Relaxed structures: F-43m GaAs(110) on P42/mnm RuIn3(101)

3 cells of GaAs(110) on 1 of RuIn3(101), with [1-1-2] along [010]; the film is strained by +3.3% and +1.3% in the plane and −1.0% along its normal. The learned potential PET-MAD placed the film on the substrate, for up to three pairs of terminations. DFT then relaxed up to 6 Å on each side of the interface, with the rest of the substrate held and the rest of the film rigid, and the same atoms of each slab alone.

The interface (36 As, 36 Ga, 60 In and 20 Ru atoms), relaxed in r2SCAN+rVV10:
152
Lattice="7.0078 0 0 0 10.1042 0 0 0 61.44" pbc="T T F"
In 3.627 2.985 6.743
In 6.034 0.995 6.976
In 4.432 6.129 7.054
Ru 2.442 4.935 8.345
Ru 1.068 0.02 8.411
In 1.055 2.72 8.581
In 2.286 7.779 8.559
In 6.978 5.747 8.747
In 3.545 0.642 8.909
In 5.998 8.731 9.331
In 4.604 3.759 9.58
Ru 4.612 6.532 9.817
Ru 5.908 1.491 9.859
In 1.095 0.244 11.027
In 2.352 5.332 10.986
In 0.009 3.194 11.538
In 3.521 8.262 11.485
In 4.592 1.061 12.067
In 5.92 6.113 12.067
Ru 1.091 4.87 13.259
Ru 2.413 9.923 13.259
In 2.416 2.571 13.635
In 1.088 7.623 13.635
In 0 0.575 14.046
In 3.504 5.627 14.046
In 5.92 3.632 14.456
In 4.592 8.684 14.456
Ru 4.595 1.332 14.832
Ru 5.917 6.384 14.832
In 2.416 0.089 16.024
In 1.088 5.141 16.024
In 3.504 3.005 16.57
In 0 8.057 16.57
In 5.92 0.869 17.115
In 4.592 5.921 17.115
Ru 2.413 4.679 18.308
Ru 1.091 9.731 18.308
In 1.088 2.379 18.683
In 2.416 7.431 18.683
In 3.504 0.383 19.094
In 0 5.435 19.094
In 4.592 3.44 19.504
In 5.92 8.492 19.504
Ru 5.917 1.14 19.88
Ru 4.595 6.192 19.88
In 2.416 4.95 21.073
In 1.088 10.002 21.073
In 0 2.814 21.618
In 3.504 7.866 21.618
In 4.592 0.678 22.164
In 5.92 5.73 22.164
Ru 1.091 4.487 23.356
Ru 2.413 9.539 23.356
In 2.416 2.187 23.732
In 1.088 7.239 23.732
In 0 0.192 24.142
In 3.504 5.244 24.142
In 5.92 3.248 24.553
In 4.592 8.3 24.553
Ru 4.595 0.948 24.928
Ru 5.917 6 24.928
In 1.067 4.775 26.14
In 2.42 9.829 26.118
In 3.477 2.659 26.642
In 0.019 7.683 26.643
In 5.896 0.515 27.225
In 4.625 5.518 27.198
Ru 2.38 4.336 28.41
Ru 1.066 9.386 28.376
In 1.067 2.044 28.792
In 2.503 7.142 28.809
In 3.505 10.079 29.211
In 0.031 5.018 29.348
In 5.925 8.079 29.506
In 4.381 3.012 29.608
Ru 4.66 5.851 29.859
Ru 5.902 0.662 30.016
In 1.164 9.786 31.044
In 2.566 5.064 31.157
In 6.405 2.63 31.592
Ga 5.191 6.699 32.136
As 5.308 9.609 32.387
Ga 2.99 0.302 32.828
As 2.986 2.836 32.846
As 0.722 6.217 32.785
Ga 0.844 3.873 33.397
Ga 6.454 0.187 34.563
As 4.282 6.247 34.58
Ga 1.958 7.061 34.732
Ga 4.167 3.781 34.782
As 1.821 9.545 34.803
As 6.395 2.708 34.94
Ga 3.022 0.316 36.727
As 3.01 2.822 36.726
As 0.701 6.205 36.691
Ga 5.359 7.041 36.659
As 5.341 9.541 36.661
Ga 0.725 3.721 36.782
Ga 6.526 0.309 38.683
As 6.512 2.814 38.683
Ga 4.19 3.677 38.683
As 4.176 6.183 38.683
Ga 1.854 7.045 38.683
As 1.84 9.551 38.683
Ga 3.022 0.309 40.66
As 3.008 2.814 40.66
Ga 0.686 3.677 40.66
As 0.672 6.183 40.66
Ga 5.358 7.045 40.66
As 5.344 9.551 40.66
Ga 6.526 0.309 42.638
As 6.512 2.814 42.637
Ga 4.19 3.677 42.638
As 4.176 6.183 42.637
Ga 1.854 7.045 42.638
As 1.84 9.551 42.637
Ga 3.022 0.309 44.615
As 3.008 2.814 44.615
Ga 0.686 3.677 44.615
As 0.672 6.183 44.615
Ga 5.358 7.045 44.615
As 5.344 9.551 44.615
Ga 6.526 0.309 46.592
As 6.512 2.814 46.592
Ga 4.19 3.677 46.592
As 4.176 6.183 46.592
Ga 1.854 7.045 46.592
As 1.84 9.551 46.592
Ga 3.022 0.309 48.569
As 3.008 2.814 48.569
Ga 0.686 3.677 48.569
As 0.672 6.183 48.569
Ga 5.358 7.045 48.569
As 5.344 9.551 48.569
Ga 6.534 0.316 50.534
Ga 4.198 3.684 50.534
Ga 1.862 7.052 50.534
As 6.53 2.826 50.558
As 4.194 6.194 50.558
As 1.858 9.562 50.558
As 3.001 2.801 52.517
As 0.665 6.169 52.517
As 5.337 9.537 52.517
Ga 3.016 0.299 52.598
Ga 0.68 3.667 52.598
Ga 5.352 7.035 52.598
Ga 6.865 0.537 54.052
Ga 4.529 3.905 54.052
Ga 2.193 7.273 54.052
As 6.659 2.897 54.71
As 4.323 6.265 54.71
As 1.987 9.633 54.71

The strained slab of F-43m GaAs(110) alone (36 As and 36 Ga atoms), relaxed in r2SCAN+rVV10:
72
Lattice="7.0078 0 0 0 10.1042 0 0 0 35.84" pbc="T T F"
As 3.136 2.922 6.849
As 0.8 6.29 6.849
As 5.472 9.658 6.849
Ga 3.347 0.567 7.506
Ga 1.011 3.935 7.506
Ga 5.683 7.303 7.506
Ga 6.505 0.326 8.954
As 6.492 2.827 9.033
Ga 4.169 3.694 8.954
As 4.156 6.195 9.033
Ga 1.833 7.062 8.954
As 1.82 9.563 9.033
Ga 3.021 0.344 11.014
As 3.02 2.854 10.986
Ga 0.685 3.712 11.014
As 0.684 6.222 10.986
Ga 5.357 7.08 11.014
As 5.356 9.59 10.986
Ga 6.516 0.342 12.978
As 6.502 2.847 12.978
Ga 4.181 3.71 12.978
As 4.166 6.215 12.978
Ga 1.845 7.078 12.978
As 1.83 9.583 12.978
Ga 3.013 0.342 14.955
As 2.998 2.847 14.955
Ga 0.677 3.71 14.955
As 0.662 6.215 14.955
Ga 5.348 7.078 14.955
As 5.334 9.583 14.955
Ga 6.516 0.342 16.933
As 6.502 2.847 16.933
Ga 4.181 3.71 16.933
As 4.166 6.215 16.933
Ga 1.845 7.078 16.933
As 1.83 9.583 16.933
Ga 3.013 0.342 18.91
As 2.998 2.847 18.91
Ga 0.677 3.71 18.91
As 0.662 6.215 18.91
Ga 5.348 7.078 18.91
As 5.334 9.583 18.91
Ga 6.516 0.342 20.887
As 6.502 2.847 20.887
Ga 4.181 3.71 20.887
As 4.166 6.215 20.887
Ga 1.845 7.078 20.887
As 1.83 9.583 20.887
Ga 3.013 0.342 22.864
As 2.998 2.847 22.864
Ga 0.677 3.71 22.864
As 0.662 6.215 22.864
Ga 5.348 7.078 22.864
As 5.334 9.583 22.864
Ga 6.524 0.348 24.829
Ga 4.188 3.716 24.829
Ga 1.852 7.085 24.829
As 6.52 2.859 24.853
As 4.184 6.227 24.853
As 1.848 9.595 24.853
As 2.991 2.834 26.813
As 0.655 6.202 26.813
As 5.327 9.57 26.813
Ga 3.006 0.332 26.893
Ga 0.67 3.7 26.893
Ga 5.342 7.068 26.893
Ga 6.855 0.57 28.347
Ga 4.519 3.938 28.347
Ga 2.183 7.306 28.347
As 6.649 2.929 29.005
As 4.313 6.298 29.005
As 1.977 9.666 29.005

The interface (36 As, 36 Ga, 60 In and 20 Ru atoms), relaxed in r2SCAN+rVV10:
152
Lattice="7.0078 0 0 0 10.1042 0 0 0 64" pbc="T T F"
In 0.521 5.521 7.738
In 3.33 3.024 7.909
In 4.677 5.917 8.514
Ru 2.346 5.065 9.597
Ru 1.107 0.075 9.876
In 0.914 2.752 9.89
In 2.379 7.863 9.912
In 3.615 0.75 10.093
In 0.014 5.859 10.641
In 5.93 8.829 10.672
In 4.563 3.729 10.855
Ru 5.925 1.487 11.225
Ru 4.558 6.549 11.213
In 1.149 0.253 12.418
In 2.434 5.311 12.404
In 7.007 3.179 12.931
In 3.513 8.288 12.877
In 4.592 1.061 13.466
In 5.92 6.113 13.466
Ru 1.091 4.87 14.659
Ru 2.413 9.923 14.659
In 2.416 2.571 15.034
In 1.088 7.623 15.034
In 0 0.575 15.445
In 3.504 5.627 15.445
In 5.92 3.632 15.855
In 4.592 8.684 15.855
Ru 4.595 1.332 16.231
Ru 5.917 6.384 16.231
In 2.416 0.089 17.423
In 1.088 5.141 17.423
In 3.504 3.005 17.969
In 0 8.057 17.969
In 5.92 0.869 18.515
In 4.592 5.921 18.515
Ru 2.413 4.679 19.707
Ru 1.091 9.731 19.707
In 1.088 2.379 20.083
In 2.416 7.431 20.083
In 3.504 0.383 20.493
In 0 5.435 20.493
In 4.592 3.44 20.904
In 5.92 8.492 20.904
Ru 5.917 1.14 21.279
Ru 4.595 6.192 21.279
In 2.416 4.95 22.472
In 1.088 10.002 22.472
In 0 2.814 23.017
In 3.504 7.866 23.017
In 4.592 0.678 23.563
In 5.92 5.73 23.563
Ru 1.091 4.487 24.756
Ru 2.413 9.539 24.756
In 2.416 2.187 25.131
In 1.088 7.239 25.131
In 0 0.192 25.542
In 3.504 5.244 25.542
In 5.92 3.248 25.952
In 4.592 8.3 25.952
Ru 4.595 0.948 26.328
Ru 5.917 6 26.328
In 1.077 4.75 27.51
In 2.432 9.811 27.532
In 3.514 2.615 28.083
In 0.047 7.658 28.094
In 5.973 0.461 28.525
In 4.555 5.596 28.602
Ru 2.421 4.347 29.763
Ru 1.126 9.378 29.812
In 1.042 2.089 30.161
In 2.381 7.109 30.339
In 7.002 5.134 30.562
In 3.532 10.078 30.615
In 4.808 3.051 30.927
In 5.916 8.088 31.083
Ru 5.962 0.682 31.201
Ru 4.499 5.83 31.388
In 2.501 4.173 32.424
In 1.088 9.955 32.561
Ga 3.382 7.024 33.413
Ga 5.161 0.717 33.455
In 5.838 5.372 33.547
As 3.166 9.495 34.217
As 5.921 2.858 34.544
As 1.201 6.079 34.523
Ga 1.298 3.532 34.636
As 6.823 9.536 36.116
As 4.638 6.146 36.199
Ga 2.163 0.091 36.396
Ga 6.934 7.091 36.45
As 2.47 2.599 36.502
Ga 4.71 3.674 36.504
Ga 5.848 0.172 38.239
Ga 1.161 3.589 38.331
As 1.174 6.087 38.318
Ga 3.493 6.954 38.276
As 3.498 9.434 38.309
As 5.882 2.684 38.383
Ga 2.326 0.207 40.287
As 2.34 2.713 40.287
Ga 4.662 3.575 40.287
As 4.676 6.081 40.287
Ga 6.998 6.943 40.287
As 0.004 9.449 40.287
Ga 5.83 0.207 42.264
As 5.844 2.713 42.264
Ga 1.158 3.575 42.264
As 1.172 6.081 42.264
Ga 3.494 6.943 42.264
As 3.508 9.449 42.264
Ga 2.326 0.207 44.242
As 2.34 2.713 44.242
Ga 4.662 3.575 44.242
As 4.676 6.081 44.242
Ga 6.998 6.943 44.242
As 0.004 9.449 44.242
Ga 5.83 0.207 46.219
As 5.844 2.713 46.219
Ga 1.158 3.575 46.219
As 1.172 6.081 46.219
Ga 3.494 6.943 46.219
As 3.508 9.449 46.219
Ga 2.326 0.207 48.196
As 2.34 2.713 48.196
Ga 4.662 3.575 48.196
As 4.676 6.081 48.196
Ga 6.998 6.943 48.196
As 0.004 9.449 48.196
Ga 5.83 0.207 50.173
As 5.844 2.713 50.173
Ga 1.158 3.575 50.173
As 1.172 6.081 50.173
Ga 3.494 6.943 50.173
As 3.508 9.449 50.173
Ga 2.319 0.214 52.139
Ga 4.654 3.582 52.139
Ga 6.99 6.95 52.139
As 2.322 2.724 52.162
As 4.658 6.093 52.162
As 6.994 9.461 52.162
As 5.851 2.7 54.122
As 1.18 6.068 54.122
As 3.516 9.436 54.122
Ga 5.836 0.198 54.202
Ga 1.165 3.566 54.202
Ga 3.5 6.934 54.202
Ga 1.987 0.436 55.656
Ga 4.323 3.804 55.656
Ga 6.659 7.172 55.656
As 2.193 2.795 56.314
As 4.529 6.163 56.314
As 6.865 9.531 56.314

The interface (36 As, 36 Ga, 60 In and 20 Ru atoms), relaxed in r2SCAN+rVV10:
152
Lattice="7.0078 0 0 0 10.1042 0 0 0 61.44" pbc="T T F"
In 3.357 6.282 6.678
In 4.979 9.198 6.88
In 5.728 3.962 7.055
Ru 4.493 1.638 7.398
Ru 5.852 6.692 7.37
In 1.038 5.576 8.414
In 2.539 0.407 8.518
In 3.231 3.423 8.79
In 0.18 8.453 8.826
In 5.95 1.221 9.44
In 4.596 6.292 9.567
Ru 2.381 5.044 10.714
Ru 1.103 10.091 10.69
In 1.066 2.76 11.061
In 2.394 7.805 11.078
In 3.517 0.776 11.489
In 6.991 5.804 11.487
In 4.562 3.777 11.832
In 5.931 8.844 11.852
Ru 5.917 1.524 12.254
Ru 4.595 6.576 12.254
In 1.088 0.281 13.446
In 2.416 5.333 13.446
In 0 3.197 13.992
In 3.504 8.249 13.992
In 4.592 1.061 14.538
In 5.92 6.113 14.538
Ru 1.091 4.87 15.73
Ru 2.413 9.923 15.73
In 2.416 2.571 16.106
In 1.088 7.623 16.106
In 0 0.575 16.516
In 3.504 5.627 16.516
In 5.92 3.632 16.927
In 4.592 8.684 16.927
Ru 4.595 1.332 17.302
Ru 5.917 6.384 17.302
In 2.416 0.089 18.495
In 1.088 5.141 18.495
In 3.504 3.005 19.041
In 0 8.057 19.041
In 5.92 0.869 19.586
In 4.592 5.921 19.586
Ru 2.413 4.679 20.779
Ru 1.091 9.731 20.779
In 1.088 2.379 21.154
In 2.416 7.431 21.154
In 3.504 0.383 21.565
In 0 5.435 21.565
In 4.592 3.44 21.975
In 5.92 8.492 21.975
Ru 5.917 1.14 22.351
Ru 4.595 6.192 22.351
In 2.416 4.95 23.543
In 1.088 10.002 23.543
In 0 2.814 24.089
In 3.504 7.866 24.089
In 4.592 0.678 24.635
In 5.92 5.73 24.635
Ru 1.091 4.487 25.827
Ru 2.413 9.539 25.827
In 1.094 7.248 26.225
In 2.4 2.166 26.273
In 3.527 5.199 26.458
In 0.022 0.179 26.683
In 5.953 3.211 27.003
In 4.545 8.267 27.027
Ru 4.596 0.927 27.402
Ru 5.929 5.978 27.383
In 1.117 4.774 28.529
In 2.415 9.727 28.66
In 3.793 2.63 29.202
In 6.87 7.594 29.234
In 4.318 5.598 29.409
In 5.594 0.186 29.729
In 1.152 1.905 30.34
Ru 2.442 4.244 30.767
In 2.656 7.521 30.783
Ru 0.719 9.408 30.961
In 0.091 5.085 31.588
As 4.502 4.518 32.458
Ga 4.387 7 32.75
As 6.792 7.703 32.656
As 2.245 0.658 32.772
Ga 2.043 3.148 32.901
Ga 6.78 0.194 32.994
Ga 5.466 3.487 34.629
Ga 0.928 6.825 34.7
As 5.472 0.979 34.825
As 0.858 4.264 34.782
As 3.259 7.61 34.841
Ga 3.209 10.044 34.865
As 4.373 4.278 36.719
As 6.737 7.645 36.715
Ga 6.734 0.054 36.754
As 2.038 0.927 36.768
Ga 2.046 3.421 36.767
Ga 4.423 6.761 36.79
Ga 3.223 0.053 38.725
As 5.545 0.916 38.725
Ga 5.559 3.421 38.725
As 0.873 4.284 38.725
Ga 0.887 6.789 38.725
As 3.209 7.652 38.725
Ga 6.727 0.053 40.703
As 2.041 0.916 40.702
Ga 2.055 3.421 40.703
As 4.377 4.284 40.702
Ga 4.391 6.789 40.703
As 6.713 7.652 40.702
Ga 3.223 0.053 42.68
As 5.545 0.916 42.68
Ga 5.559 3.421 42.68
As 0.873 4.284 42.68
Ga 0.887 6.789 42.68
As 3.209 7.652 42.68
Ga 6.727 0.053 44.657
As 2.041 0.916 44.657
Ga 2.055 3.421 44.657
As 4.377 4.284 44.657
Ga 4.391 6.789 44.657
As 6.713 7.652 44.657
Ga 3.223 0.053 46.634
As 5.545 0.916 46.634
Ga 5.559 3.421 46.634
As 0.873 4.284 46.634
Ga 0.887 6.789 46.634
As 3.209 7.652 46.634
Ga 6.727 0.053 48.612
As 2.041 0.916 48.611
Ga 2.055 3.421 48.612
As 4.377 4.284 48.611
Ga 4.391 6.789 48.612
As 6.713 7.652 48.611
Ga 3.23 0.046 50.577
As 5.563 0.904 50.6
Ga 5.566 3.414 50.577
As 0.891 4.272 50.6
Ga 0.894 6.782 50.577
As 3.227 7.64 50.6
Ga 6.72 0.063 52.64
As 2.033 0.929 52.56
Ga 2.049 3.431 52.64
As 4.369 4.297 52.56
Ga 4.385 6.799 52.64
As 6.705 7.665 52.56
Ga 5.897 3.193 54.094
Ga 1.226 6.561 54.094
Ga 3.562 9.929 54.094
As 5.692 0.833 54.752
As 1.02 4.202 54.752
As 3.356 7.569 54.752
